Relaxed surfaces of La3Ga5O12 (Ia-3d)

Miller indices refer to the conventional cell with roughly a = 12.7 Å. A slab's termination, or an adsorbate's site, needn't be the most stable one. Unless it was free, the lattice is the bulk crystal's, which may come from another functional.

A (100) slab with La4 beyond the crystal's formula (Ga80La52O192), relaxed in r2SCAN:
324
Lattice="17.9064 0 0 0 17.9064 0 0 0 28.3017" pbc="T T F"
Ga 6.715 6.715 7.564
Ga 15.668 6.715 7.554
La 2.239 2.232 7.842
La 11.154 2.219 7.842
La 2.275 11.21 7.842
La 11.191 11.197 7.842
O 9.896 0.342 8.219
O 0.344 0.985 8.212
O 4.136 3.567 8.235
O 12.479 4.13 8.224
O 0.95 9.3 8.224
O 9.294 9.863 8.235
O 13.086 12.445 8.212
O 3.534 13.088 8.219
O 15.027 1.083 8.922
O 7.326 3.442 8.878
O 1.053 6.099 8.891
O 12.376 7.331 8.891
O 6.104 9.988 8.878
O 16.309 12.347 8.922
O 10.027 15.038 8.912
O 3.403 16.298 8.912
O 16.149 5.319 8.969
O 8.118 6.232 8.978
O 5.312 7.198 8.978
O 15.187 8.111 8.969
O 7.228 14.047 9.112
O 17.282 15.169 9.106
O 14.054 16.167 9.106
O 6.201 17.289 9.112
La 7.788 1.101 9.372
Ga 16.834 1.193 9.403
Ga 5.543 3.341 9.446
La 14.489 3.334 9.402
Ga 12.24 5.536 9.416
La 3.335 5.556 9.401
Ga 1.19 7.894 9.416
La 10.094 7.874 9.401
Ga 7.887 10.089 9.446
La 16.847 10.096 9.402
Ga 14.502 12.237 9.403
La 5.642 12.329 9.372
Ga 3.333 14.502 9.43
La 12.333 14.574 9.374
La 1.097 16.762 9.374
Ga 10.097 16.834 9.43
Ga 8.771 4.5 9.592
Ga 17.871 4.648 9.589
Ga 13.466 8.782 9.589
Ga 4.659 8.93 9.592
Ga 17.782 13.454 9.633
Ga 8.952 13.578 9.632
Ga 4.478 17.759 9.632
Ga 13.554 17.882 9.633
O 2.837 0.962 9.667
O 12.474 1.654 9.669
O 9.884 2.84 9.666
O 1.649 3.551 9.668
O 11.781 9.879 9.668
O 3.545 10.59 9.666
O 0.956 11.776 9.669
O 10.593 12.468 9.667
O 16.846 2.973 10.013
O 10.467 5.532 10.02
O 2.962 7.897 10.02
O 14.491 10.457 10.013
O 5.498 1.645 10.146
O 7.932 11.785 10.146
O 1.627 14.445 10.132
O 11.802 16.892 10.132
O 5.175 4.69 10.703
O 13.581 5.188 10.689
O 17.755 8.242 10.689
O 8.255 8.74 10.703
O 14.135 13.565 10.668
O 4.672 14.121 10.679
O 8.758 17.215 10.679
O 17.201 17.771 10.668
La 6.715 15.668 10.763
La 15.668 15.668 10.752
La 6.715 6.715 10.934
La 15.668 6.715 10.919
Ga 2.238 2.246 10.951
Ga 11.165 2.232 10.95
Ga 2.265 11.198 10.95
Ga 11.192 11.183 10.951
O 8.166 4.657 11.384
O 17.724 5.266 11.379
O 13.612 8.164 11.379
O 5.264 8.773 11.384
O 17.128 13.578 11.404
O 8.808 14.208 11.409
O 4.622 17.128 11.409
O 14.208 17.758 11.404
O 7.935 1.627 11.893
O 14.448 2.863 11.897
O 2.847 5.51 11.894
O 10.582 7.919 11.894
O 16.888 10.566 11.897
O 5.494 11.803 11.893
O 11.819 14.436 11.894
O 1.611 16.9 11.894
O 10.715 0.897 12.143
O 0.876 1.791 12.122
O 3.571 2.726 12.146
O 11.648 3.593 12.124
O 1.781 9.836 12.124
O 9.858 10.704 12.146
O 12.554 11.639 12.122
O 2.715 12.533 12.143
Ga 13.424 4.479 12.547
Ga 0.006 8.95 12.547
Ga 13.453 13.438 12.53
Ga 4.486 13.453 12.538
Ga 8.944 17.883 12.538
Ga 17.883 17.899 12.53
La 5.626 1.076 12.582
Ga 7.82 3.323 12.633
La 16.776 3.368 12.583
Ga 4.481 4.474 12.557
Ga 1.141 5.611 12.633
La 10.056 5.604 12.583
La 3.374 7.826 12.583
Ga 12.289 7.819 12.633
Ga 8.949 8.956 12.557
Ga 5.61 10.106 12.633
La 14.56 10.062 12.583
La 7.804 12.354 12.582
La 1.081 14.581 12.585
Ga 10.118 14.555 12.65
Ga 3.311 16.781 12.65
La 12.349 16.755 12.585
Ga 14.555 1.153 12.65
Ga 16.781 12.277 12.65
O 15.183 5.362 12.945
O 16.153 8.068 12.945
O 6.228 14.321 12.947
O 14.328 15.173 12.927
O 17.008 16.163 12.927
O 7.202 17.015 12.947
O 5.355 6.239 12.969
O 8.074 7.19 12.969
O 16.318 1.082 13.216
O 6.063 3.416 13.224
O 12.363 6.062 13.222
O 1.067 7.368 13.222
O 7.366 10.013 13.224
O 15.019 12.347 13.216
O 3.4 15.019 13.217
O 10.03 16.317 13.217
O 3.729 0.176 13.912
O 13.256 0.752 13.908
O 9.121 3.741 13.895
O 0.74 4.312 13.889
O 12.69 9.117 13.889
O 4.309 9.689 13.895
O 0.174 12.678 13.908
O 9.7 13.254 13.912
Ga 15.668 6.715 14.142
Ga 15.668 15.668 14.143
La 2.238 2.217 14.151
La 11.191 2.22 14.151
Ga 6.715 6.715 14.16
La 2.238 11.21 14.151
La 11.191 11.212 14.151
Ga 6.715 15.668 14.158
O 0.747 0.176 14.39
O 9.127 0.752 14.394
O 13.262 3.741 14.407
O 3.736 4.312 14.412
O 9.693 9.117 14.412
O 0.168 9.689 14.407
O 4.303 12.678 14.394
O 12.683 13.254 14.39
O 6.065 1.082 15.085
O 16.319 3.416 15.078
O 10.02 6.062 15.08
O 3.409 7.368 15.08
O 15.017 10.013 15.078
O 7.364 12.347 15.085
O 1.077 15.019 15.084
O 12.353 16.317 15.084
O 17.028 6.239 15.332
O 14.309 7.19 15.332
O 7.2 5.362 15.356
O 6.23 8.068 15.356
O 16.155 14.321 15.355
O 8.055 15.173 15.375
O 5.375 16.163 15.375
O 15.181 17.015 15.355
La 16.757 1.076 15.72
Ga 7.828 1.153 15.652
Ga 14.563 3.323 15.668
La 5.606 3.368 15.719
Ga 17.902 4.474 15.745
Ga 3.336 5.611 15.669
La 12.327 5.604 15.718
La 1.103 7.826 15.718
Ga 10.094 7.819 15.669
Ga 13.434 8.956 15.745
La 7.823 10.062 15.719
Ga 16.773 10.106 15.668
Ga 5.601 12.277 15.652
La 14.579 12.354 15.72
La 3.396 14.581 15.717
Ga 12.265 14.555 15.652
Ga 1.165 16.781 15.652
La 10.034 16.755 15.717
Ga 8.959 4.479 15.755
Ga 4.471 8.95 15.755
Ga 8.93 13.438 15.771
Ga 17.897 13.453 15.763
Ga 4.5 17.899 15.771
Ga 13.439 17.883 15.763
O 11.668 0.897 16.159
O 3.6 1.791 16.18
O 0.905 2.726 16.155
O 10.735 3.593 16.178
O 2.695 9.836 16.178
O 12.524 10.704 16.155
O 9.829 11.639 16.18
O 1.762 12.533 16.159
O 14.448 1.627 16.409
O 7.935 2.863 16.405
O 1.629 5.51 16.407
O 11.801 7.919 16.407
O 5.495 10.566 16.405
O 16.889 11.803 16.409
O 10.564 14.436 16.408
O 2.866 16.9 16.408
O 14.217 4.657 16.917
O 4.659 5.266 16.923
O 8.771 8.164 16.923
O 17.119 8.773 16.917
O 5.255 13.578 16.898
O 13.575 14.208 16.893
O 17.761 17.128 16.893
O 8.175 17.758 16.898
Ga 2.238 2.246 17.351
Ga 11.218 2.232 17.351
La 6.715 6.715 17.383
La 15.668 6.715 17.368
Ga 2.212 11.198 17.351
Ga 11.191 11.183 17.351
La 6.715 15.668 17.55
La 15.668 15.668 17.538
O 17.208 4.69 17.598
O 8.802 5.188 17.613
O 4.627 8.242 17.613
O 14.128 8.74 17.598
O 8.248 13.565 17.634
O 17.711 14.121 17.623
O 13.625 17.215 17.623
O 5.182 17.771 17.634
O 16.885 1.645 18.156
O 14.451 11.785 18.156
O 2.849 14.445 18.17
O 10.58 16.892 18.17
O 5.537 2.973 18.289
O 11.916 5.532 18.282
O 1.514 7.897 18.282
O 7.892 10.457 18.289
O 1.64 0.962 18.634
O 9.909 1.654 18.633
O 12.498 2.84 18.636
O 2.827 3.551 18.633
O 10.602 9.879 18.633
O 0.931 10.59 18.636
O 3.521 11.776 18.633
O 11.79 12.468 18.634
Ga 13.612 4.5 18.709
Ga 4.512 4.648 18.713
Ga 8.917 8.782 18.713
Ga 17.724 8.93 18.709
Ga 4.6 13.454 18.668
Ga 13.431 13.578 18.67
Ga -0.001 17.759 18.67
Ga 8.829 17.882 18.668
La 14.595 1.101 18.929
Ga 5.549 1.193 18.899
La 7.894 3.334 18.899
Ga 16.84 3.341 18.856
Ga 10.143 5.536 18.885
La 1.141 5.556 18.901
Ga 3.286 7.894 18.885
La 12.289 7.874 18.901
La 5.536 10.096 18.899
Ga 14.496 10.089 18.856
Ga 7.881 12.237 18.899
La 16.741 12.329 18.929
Ga 1.144 14.502 18.872
La 10.05 14.574 18.928
La 3.38 16.762 18.928
Ga 12.286 16.834 18.872
O 15.154 14.047 19.19
O 5.101 15.169 19.196
O 8.329 16.167 19.196
O 16.182 17.289 19.19
O 6.234 5.319 19.332
O 14.265 6.232 19.324
O 17.071 7.198 19.324
O 7.196 8.111 19.332
O 7.356 1.083 19.38
O 15.057 3.442 19.424
O 3.423 6.099 19.411
O 10.006 7.331 19.411
O 16.279 9.988 19.424
O 6.074 12.347 19.38
O 12.356 15.038 19.39
O 1.073 16.298 19.39
O 12.487 0.342 20.083
O 4.133 0.985 20.09
O 0.341 3.567 20.067
O 9.903 4.13 20.077
O 3.526 9.3 20.077
O 13.089 9.863 20.067
O 9.297 12.445 20.09
O 0.943 13.088 20.083
La 2.238 2.232 20.459
La 11.229 2.219 20.459
La 2.201 11.21 20.459
La 11.192 11.197 20.459
Ga 6.715 6.715 20.748
Ga 15.668 6.715 20.737

A (100) slab with La4 beyond the crystal's formula (Ga80La52O192, net moment 4 μB), relaxed in r2SCAN:
324
Lattice="17.9064 0 0 0 17.9064 0 0 0 28.3017" pbc="T T F"
Ga 15.668 6.715 7.507
Ga 6.715 6.715 7.609
La 11.138 2.203 7.858
La 2.066 2.381 7.902
La 11.363 11.049 7.902
La 2.292 11.227 7.858
O 9.885 0.334 8.218
O 0.307 0.925 8.223
O 4.128 3.6 8.243
O 12.417 4.092 8.215
O 1.013 9.337 8.215
O 9.302 9.83 8.243
O 13.123 12.504 8.223
O 3.545 13.096 8.218
O 14.983 1.055 8.892
O 7.323 3.441 8.899
O 16.062 5.309 8.932
O 1.101 6.17 8.865
O 12.329 7.26 8.865
O 15.274 8.121 8.932
O 6.107 9.988 8.899
O 16.353 12.374 8.892
O 10.014 15.046 8.916
O 3.415 16.29 8.916
O 8.106 6.216 9.011
O 5.324 7.213 9.011
O 7.243 14.039 9.12
O 17.293 15.173 9.106
O 14.043 16.163 9.106
O 6.187 17.298 9.12
La 7.766 1.105 9.4
Ga 16.791 1.151 9.397
La 14.498 3.337 9.382
Ga 17.869 4.619 9.373
Ga 12.203 5.499 9.42
La 3.328 5.555 9.448
Ga 1.227 7.93 9.42
La 10.102 7.874 9.448
Ga 13.467 8.811 9.373
La 16.838 10.093 9.382
La 5.664 12.325 9.4
Ga 14.545 12.278 9.397
Ga 3.344 14.505 9.44
La 12.319 14.557 9.379
La 1.111 16.779 9.379
Ga 10.086 16.831 9.44
Ga 5.522 3.351 9.451
Ga 7.908 10.078 9.451
Ga 8.75 4.499 9.646
Ga 4.68 8.931 9.646
Ga 17.793 13.467 9.649
Ga 8.965 13.564 9.645
Ga 4.465 17.772 9.645
Ga 13.543 17.87 9.649
O 2.836 0.951 9.653
O 12.456 1.641 9.663
O 9.865 2.831 9.663
O 3.565 10.599 9.663
O 0.974 11.789 9.663
O 10.594 12.479 9.653
O 1.763 3.556 9.83
O 11.667 9.874 9.83
O 16.802 2.912 10.02
O 14.534 10.518 10.02
O 10.44 5.497 10.057
O 2.989 7.933 10.057
O 1.636 14.433 10.13
O 11.794 16.903 10.13
O 5.488 1.655 10.157
O 7.941 11.775 10.157
O 5.192 4.683 10.74
O 13.563 5.155 10.666
O 17.774 8.275 10.666
O 8.238 8.746 10.74
O 14.151 13.588 10.672
O 4.679 14.118 10.686
La 15.668 15.668 10.748
O 8.751 17.218 10.686
O 17.185 17.748 10.672
La 6.715 15.668 10.768
Ga 11.156 2.232 10.949
La 15.668 6.715 10.858
Ga 2.274 11.198 10.949
Ga 2.314 2.201 10.991
La 6.715 6.715 10.974
Ga 11.116 11.228 10.991
O 17.737 5.247 11.252
O 13.6 8.182 11.252
O 8.157 4.654 11.429
O 5.273 8.776 11.429
O 17.128 13.576 11.408
O 8.806 14.205 11.416
O 4.624 17.131 11.416
O 14.208 17.76 11.408
O 7.934 1.635 11.911
O 14.441 2.858 11.883
O 2.873 5.514 11.928
O 10.557 7.916 11.928
O 16.895 10.572 11.883
O 5.496 11.795 11.911
O 11.813 14.454 11.891
O 1.616 16.882 11.891
O 10.708 0.899 12.136
O 0.913 1.749 12.124
O 11.635 3.585 12.115
O 1.795 9.845 12.115
O 12.517 11.681 12.124
O 2.722 12.531 12.136
O 3.622 2.702 12.205
O 9.808 10.728 12.205
La 16.806 3.364 12.495
Ga 13.429 4.477 12.521
Ga 1.116 5.606 12.546
Ga 12.314 7.823 12.546
Ga 0.001 8.952 12.521
La 14.53 10.065 12.495
Ga 4.491 13.448 12.547
Ga 13.445 13.444 12.527
Ga 8.939 17.888 12.547
Ga 17.891 17.892 12.527
La 5.624 1.083 12.611
Ga 14.562 1.161 12.648
Ga 4.501 4.474 12.606
La 10.049 5.619 12.619
La 3.381 7.81 12.619
Ga 8.928 8.956 12.606
La 7.806 12.347 12.611
Ga 16.774 12.269 12.648
La 1.078 14.579 12.586
La 12.352 16.757 12.586
Ga 7.817 3.324 12.678
Ga 5.613 10.106 12.678
Ga 10.115 14.564 12.654
Ga 3.315 16.773 12.654
O 15.19 5.358 12.903
O 16.146 8.072 12.903
O 14.323 15.181 12.929
O 17.013 16.155 12.929
O 5.362 6.241 13.007
O 8.067 7.189 13.007
O 6.227 14.323 12.951
O 7.203 17.013 12.951
O 16.327 1.081 13.2
O 12.373 6.07 13.178
O 1.057 7.36 13.178
O 15.01 12.349 13.2
O 3.4 15.009 13.219
O 10.03 16.327 13.219
O 6.072 3.416 13.275
O 7.357 10.014 13.275
O 0.727 4.321 13.833
O 12.703 9.109 13.833
O 3.726 0.16 13.917
O 13.261 0.758 13.905
O 9.13 3.742 13.924
O 4.299 9.688 13.924
O 0.169 12.672 13.905
O 9.704 13.27 13.917
Ga 15.668 6.715 14.092
Ga 15.668 15.668 14.14
La 2.238 2.226 14.151
La 11.191 2.223 14.151
Ga 6.715 6.715 14.21
La 2.238 11.206 14.151
La 11.191 11.204 14.151
Ga 6.715 15.668 14.162
O 0.751 0.16 14.385
O 9.122 0.758 14.396
O 13.253 3.742 14.378
O 0.177 9.688 14.378
O 4.308 12.672 14.396
O 12.679 13.27 14.385
O 3.75 4.321 14.469
O 9.68 9.109 14.469
O 16.31 3.416 15.026
O 15.026 10.014 15.026
O 6.056 1.081 15.102
O 10.01 6.07 15.124
O 3.419 7.36 15.124
O 7.373 12.349 15.102
O 1.077 15.009 15.083
O 12.353 16.327 15.083
O 17.021 6.241 15.294
O 14.316 7.189 15.294
O 7.193 5.358 15.398
O 6.237 8.072 15.398
O 16.156 14.323 15.351
O 8.06 15.181 15.373
O 5.37 16.155 15.373
O 15.18 17.013 15.351
Ga 14.566 3.324 15.624
Ga 16.77 10.106 15.624
Ga 12.268 14.564 15.648
Ga 1.162 16.773 15.648
La 16.759 1.083 15.691
Ga 7.821 1.161 15.654
Ga 17.881 4.474 15.696
La 12.334 5.619 15.683
La 1.096 7.81 15.683
Ga 13.455 8.956 15.696
Ga 5.609 12.269 15.654
La 14.577 12.347 15.691
La 3.399 14.579 15.716
La 10.031 16.757 15.716
La 5.577 3.364 15.807
Ga 8.954 4.477 15.78
Ga 3.361 5.606 15.756
Ga 10.069 7.823 15.756
Ga 4.476 8.952 15.78
La 7.853 10.065 15.807
Ga 8.938 13.444 15.774
Ga 17.892 13.448 15.755
Ga 4.492 17.892 15.774
Ga 13.444 17.888 15.755
O 0.855 2.702 16.097
O 12.575 10.728 16.097
O 11.675 0.899 16.165
O 3.564 1.749 16.177
O 10.748 3.585 16.186
O 2.682 9.845 16.186
O 9.866 11.681 16.177
O 1.755 12.531 16.165
O 14.449 1.635 16.391
O 7.942 2.858 16.419
O 1.604 5.514 16.373
O 11.826 7.916 16.373
O 5.488 10.572 16.419
O 16.887 11.795 16.391
O 10.569 14.454 16.411
O 2.86 16.882 16.411
O 14.226 4.654 16.873
O 17.11 8.776 16.873
O 5.255 13.576 16.894
O 13.577 14.205 16.885
O 17.759 17.131 16.885
O 8.175 17.76 16.894
O 4.646 5.247 17.05
O 8.783 8.182 17.05
Ga 2.163 2.201 17.311
La 15.668 6.715 17.327
Ga 11.267 11.228 17.311
Ga 11.227 2.232 17.353
La 6.715 6.715 17.444
Ga 2.202 11.198 17.353
La 15.668 15.668 17.534
O 17.191 4.683 17.562
O 8.82 5.155 17.635
O 4.609 8.275 17.635
O 14.145 8.746 17.562
O 8.232 13.588 17.629
O 17.704 14.118 17.615
La 6.715 15.668 17.554
O 13.632 17.218 17.615
O 5.198 17.748 17.629
O 16.895 1.655 18.145
O 14.441 11.775 18.145
O 11.943 5.497 18.245
O 1.487 7.933 18.245
O 2.841 14.433 18.172
O 10.589 16.903 18.172
O 5.581 2.912 18.282
O 7.849 10.518 18.282
O 2.714 3.556 18.472
O 10.716 9.874 18.472
O 1.641 0.951 18.649
O 9.927 1.641 18.639
O 12.518 2.831 18.639
O 0.912 10.599 18.639
O 3.503 11.789 18.639
O 11.789 12.479 18.649
Ga 13.633 4.499 18.656
Ga 17.703 8.931 18.656
Ga 4.59 13.467 18.653
Ga 13.418 13.564 18.657
Ga 0.012 17.772 18.657
Ga 8.84 17.87 18.653
La 14.617 1.105 18.902
Ga 5.592 1.151 18.904
La 7.885 3.337 18.919
Ga 16.861 3.351 18.851
Ga 4.514 4.619 18.929
Ga 10.18 5.499 18.882
La 1.149 5.555 18.854
Ga 3.249 7.93 18.882
La 12.281 7.874 18.854
Ga 8.916 8.811 18.929
La 5.545 10.093 18.919
Ga 14.475 10.078 18.851
Ga 7.838 12.278 18.904
La 16.719 12.325 18.902
Ga 1.132 14.505 18.862
La 10.064 14.557 18.923
La 3.366 16.779 18.923
Ga 12.297 16.831 18.862
O 15.14 14.039 19.182
O 5.09 15.173 19.195
O 8.34 16.163 19.195
O 16.196 17.298 19.182
O 14.277 6.216 19.29
O 17.059 7.213 19.29
O 7.4 1.055 19.41
O 15.06 3.441 19.403
O 6.321 5.309 19.37
O 3.376 6.17 19.436
O 10.054 7.26 19.436
O 7.109 8.121 19.37
O 16.276 9.988 19.403
O 6.03 12.374 19.41
O 12.369 15.046 19.386
O 1.061 16.29 19.386
O 12.498 0.334 20.084
O 4.17 0.925 20.079
O 0.349 3.6 20.059
O 9.966 4.092 20.086
O 3.464 9.337 20.086
O 13.081 9.83 20.059
O 9.26 12.504 20.079
O 0.931 13.096 20.084
La 11.245 2.203 20.444
La 2.41 2.381 20.399
La 11.02 11.049 20.399
La 2.185 11.227 20.444
Ga 15.668 6.715 20.693
Ga 6.715 6.715 20.795

A (100) slab with Ga16La2O24 beyond the crystal's formula (Ga86La44O192, net moment 2 μB), relaxed in r2SCAN:
322
Lattice="17.9064 0 0 0 17.9064 0 0 0 31.4671" pbc="T T F"
Ga 2.464 0.457 9.056
Ga 11.799 1.842 9.416
O 13.296 0.614 9.63
Ga 1.83 2.808 9.567
O 0.711 4.278 9.559
O 12.844 8.956 9.57
O 4.501 9.545 9.597
O 4.059 17.576 9.585
O 8.288 4.502 9.718
O 17.372 13.442 9.721
O 8.956 14.023 9.717
Ga 11.643 10.297 9.787
Ga 3.176 10.761 9.829
O 1.559 17.117 10.268
O 14.529 3.028 10.406
O 3.063 5.532 10.418
O 10.454 7.877 10.417
O 9.979 10.52 10.438
O 5.511 11.927 10.444
O 7.907 1.519 10.497
O 3.436 2.851 10.537
O 11.841 3.457 10.524
O 16.942 10.461 10.474
O 12.668 11.614 10.549
O 2.898 12.427 10.458
O 11.93 14.409 10.484
O 10.684 0.756 10.598
O 1.841 9.733 10.583
O 0.708 1.77 10.736
La 9.838 5.576 10.777
La 7.792 12.584 10.813
Ga 7.808 3.311 10.947
Ga 1.308 5.466 10.924
Ga 16.827 12.252 10.936
La 0.827 14.64 10.85
La 5.713 0.935 10.95
Ga 14.403 1.281 10.959
La 16.707 3.501 11
La 3.529 7.727 11.009
Ga 12.197 7.81 10.986
La 14.683 9.935 10.983
Ga 5.647 10.187 11.019
Ga 10.142 14.519 10.952
La 12.416 16.709 10.955
Ga 3.306 16.728 11.085
Ga 8.953 0.054 11.184
Ga 17.854 0.05 11.237
Ga 13.474 4.411 11.152
Ga 4.446 4.499 11.214
Ga 9.028 8.868 11.189
Ga 17.902 8.961 11.157
Ga 4.522 13.359 11.221
Ga 13.414 13.467 11.185
O 1.062 7.288 11.327
O 15.179 5.327 11.39
O 12.411 6.032 11.387
O 5.329 6.186 11.44
O 8.125 7.238 11.428
O 16.203 8.1 11.366
O 7.439 10.012 11.385
O 6.132 14.302 11.402
O 14.293 15.155 11.375
O 17.075 16.265 11.386
O 7.25 17.071 11.397
O 16.2 1.078 11.477
O 5.967 3.324 11.512
O 15.018 12.323 11.524
O 3.319 14.945 11.459
O 10.057 16.303 11.58
O 3.764 0.112 12.32
O 13.269 0.716 12.333
O 9.088 3.73 12.308
O 0.743 4.362 12.32
O 12.717 9.061 12.278
O 4.39 9.691 12.311
O 0.18 12.705 12.313
O 9.693 13.241 12.324
La 11.132 2.249 12.513
Ga 6.743 6.703 12.474
Ga 15.684 6.715 12.46
Ga 6.723 15.67 12.458
Ga 15.666 15.692 12.451
La 2.258 2.215 12.627
La 2.117 11.235 12.617
La 11.155 11.305 12.591
O 13.246 3.722 12.944
O 9.732 9.193 12.948
O 0.211 9.652 12.945
O 0.754 0.185 12.964
O 9.149 0.749 12.971
O 3.701 4.276 12.981
O 4.226 12.657 12.976
O 12.7 13.222 12.961
O 6.088 1.024 13.506
O 16.301 3.447 13.519
O 10.003 6.105 13.496
O 3.424 7.34 13.511
O 15.054 9.98 13.493
O 7.31 12.383 13.502
O 1.023 15.057 13.508
O 12.411 16.279 13.517
O 7.166 5.344 13.727
O 17.043 6.281 13.725
O 14.318 7.17 13.709
O 6.266 8.079 13.724
O 16.125 14.32 13.695
O 8.064 15.199 13.713
O 5.344 16.109 13.71
O 15.233 17.035 13.723
Ga 13.445 0.005 14.123
Ga 0.012 4.513 14.149
Ga 8.938 4.49 14.102
La 12.28 5.596 14.109
Ga 13.423 8.922 14.111
Ga 4.507 8.966 14.146
La 7.82 10.095 14.14
Ga 8.918 13.445 14.116
Ga 17.873 13.462 14.125
La 10.097 16.77 14.128
Ga 7.817 1.106 14.207
La 16.771 1.146 14.183
La 5.611 3.337 14.17
Ga 14.562 3.379 14.205
Ga 3.371 5.61 14.233
La 1.138 7.81 14.202
Ga 10.064 7.826 14.181
Ga 16.775 10.048 14.2
Ga 5.595 12.317 14.21
La 14.571 12.289 14.156
La 3.317 14.548 14.193
Ga 12.33 14.563 14.21
Ga 1.099 16.766 14.231
Ga 4.498 17.869 14.165
O 11.67 0.879 14.534
O 10.71 3.611 14.54
O 2.704 9.847 14.527
O 12.539 10.709 14.515
O 3.603 1.739 14.574
O 0.89 2.727 14.56
O 9.814 11.664 14.569
O 1.738 12.558 14.588
O 14.491 1.627 14.825
O 7.895 2.856 14.82
O 1.619 5.536 14.848
O 11.823 7.905 14.805
O 5.527 10.565 14.832
O 16.861 11.805 14.798
O 10.573 14.469 14.807
O 2.859 16.844 14.818
O 14.155 4.673 15.468
O 4.668 5.213 15.484
O 8.787 8.239 15.464
O 17.18 8.781 15.484
O 5.202 13.611 15.477
O 13.631 14.158 15.473
O 17.714 17.187 15.485
O 8.213 17.704 15.464
Ga 11.187 2.239 15.699
La 6.715 6.717 15.734
La 15.668 6.713 15.734
Ga 2.239 11.18 15.747
Ga 11.191 11.18 15.72
La 6.715 15.656 15.734
La 15.668 15.675 15.734
Ga 2.243 2.239 15.768
O 17.181 4.673 16
O 8.761 5.213 15.983
O 4.643 8.239 16.003
O 14.156 8.781 15.983
O 8.228 13.611 15.99
O 17.706 14.158 15.995
O 13.622 17.187 15.982
O 5.217 17.704 16.003
O 16.845 1.627 16.642
O 5.534 2.856 16.647
O 11.811 5.536 16.619
O 7.903 10.565 16.635
O 10.571 16.844 16.649
O 1.607 7.905 16.662
O 14.475 11.805 16.669
O 2.857 14.469 16.66
O 1.76 0.879 16.933
O 9.827 1.739 16.893
O 12.539 2.727 16.907
O 2.72 3.611 16.928
O 10.726 9.847 16.94
O 3.616 11.664 16.898
O 11.692 12.558 16.879
O 0.891 10.709 16.953
Ga 10.058 5.61 17.234
Ga 12.331 16.766 17.236
Ga 17.891 0.005 17.344
Ga 5.613 1.106 17.26
La 14.565 1.146 17.284
La 7.819 3.337 17.297
Ga 16.774 3.379 17.262
Ga 13.417 4.513 17.318
Ga 3.366 7.826 17.287
La 12.292 7.81 17.265
Ga 8.923 8.966 17.322
Ga 14.561 10.048 17.268
La 5.61 10.095 17.327
Ga 7.835 12.317 17.257
La 16.765 12.289 17.311
Ga 13.463 13.462 17.343
La 10.113 14.548 17.274
Ga 1.099 14.563 17.257
La 3.333 16.77 17.339
Ga 8.932 17.869 17.302
Ga 4.492 4.49 17.365
La 1.149 5.596 17.358
Ga 0.007 8.922 17.356
Ga 4.511 13.445 17.351
O 6.264 5.344 17.74
O 14.293 6.281 17.742
O 7.164 8.079 17.743
O 16.103 17.035 17.744
O 17.018 7.17 17.758
O 15.211 14.32 17.772
O 5.365 15.199 17.754
O 8.086 16.109 17.757
O 15.035 3.447 17.948
O 7.341 1.024 17.961
O 3.427 6.105 17.971
O 10.006 7.34 17.956
O 16.282 9.98 17.974
O 6.119 12.383 17.966
O 12.407 15.057 17.959
O 1.019 16.279 17.951
O 12.676 0.185 18.504
O 4.28 0.749 18.496
O 0.184 3.722 18.523
O 9.728 4.276 18.487
O 3.698 9.193 18.519
O 13.219 9.652 18.522
O 9.204 12.657 18.491
O 0.729 13.222 18.506
La 11.172 2.215 18.84
La 11.313 11.235 18.85
La 2.275 11.305 18.876
La 2.298 2.249 18.954
Ga 6.687 6.703 18.993
Ga 15.652 6.715 19.007
Ga 6.707 15.67 19.009
Ga 15.67 15.692 19.016
O 9.666 0.112 19.147
O 0.161 0.716 19.134
O 12.687 4.362 19.147
O 3.737 13.241 19.143
O 4.342 3.73 19.159
O 0.712 9.061 19.19
O 9.04 9.691 19.156
O 13.25 12.705 19.154
O 16.318 12.323 19.943
O 3.372 16.303 19.887
O 15.136 1.078 19.99
O 7.463 3.324 19.955
O 8.101 6.186 20.028
O 5.304 7.238 20.039
O 10.111 14.945 20.008
O 16.157 5.327 20.078
O 1.019 6.032 20.08
O 12.367 7.288 20.14
O 15.133 8.1 20.102
O 5.991 10.012 20.082
O 7.298 14.302 20.065
O 17.043 15.155 20.092
O 14.261 16.265 20.081
O 6.179 17.071 20.071
Ga 13.483 0.05 20.23
Ga 8.908 13.359 20.247
Ga 4.477 0.054 20.283
Ga 17.862 4.411 20.315
Ga 8.983 4.499 20.253
Ga 4.402 8.868 20.278
Ga 13.434 8.961 20.311
Ga 0.016 13.467 20.282
Ga 7.783 10.187 20.448
Ga 10.123 16.728 20.382
La 7.717 0.935 20.517
Ga 16.933 1.281 20.508
Ga 5.622 3.311 20.52
La 14.629 3.501 20.467
Ga 12.122 5.466 20.543
La 9.901 7.727 20.458
Ga 1.232 7.81 20.482
La 16.653 9.935 20.484
Ga 14.509 12.252 20.532
Ga 3.288 14.519 20.515
La 1.014 16.709 20.512
La 12.603 14.64 20.617
O 12.722 1.77 20.731
La 3.592 5.576 20.69
La 5.638 12.584 20.654
O 2.745 0.756 20.869
O 9.994 2.851 20.93
O 1.589 3.457 20.943
O 11.589 9.733 20.884
O 0.762 11.614 20.918
O 5.522 1.519 20.97
O 10.367 5.532 21.049
O 2.976 7.877 21.05
O 3.45 10.52 21.029
O 14.394 10.461 20.993
O 7.918 11.927 21.023
O 10.532 12.427 21.009
O 1.499 14.409 20.983
O 16.807 3.028 21.061
O 11.87 17.117 21.199
Ga 10.253 10.761 21.638
O 5.142 4.502 21.75
Ga 1.787 10.297 21.681
O 13.965 13.442 21.746
O 4.474 14.023 21.75
O 0.134 0.614 21.837
Ga 11.6 2.808 21.901
O 12.718 4.278 21.909
O 0.585 8.956 21.897
O 8.929 9.545 21.87
O 9.371 17.576 21.882
Ga 1.631 1.842 22.051
Ga 10.965 0.457 22.411
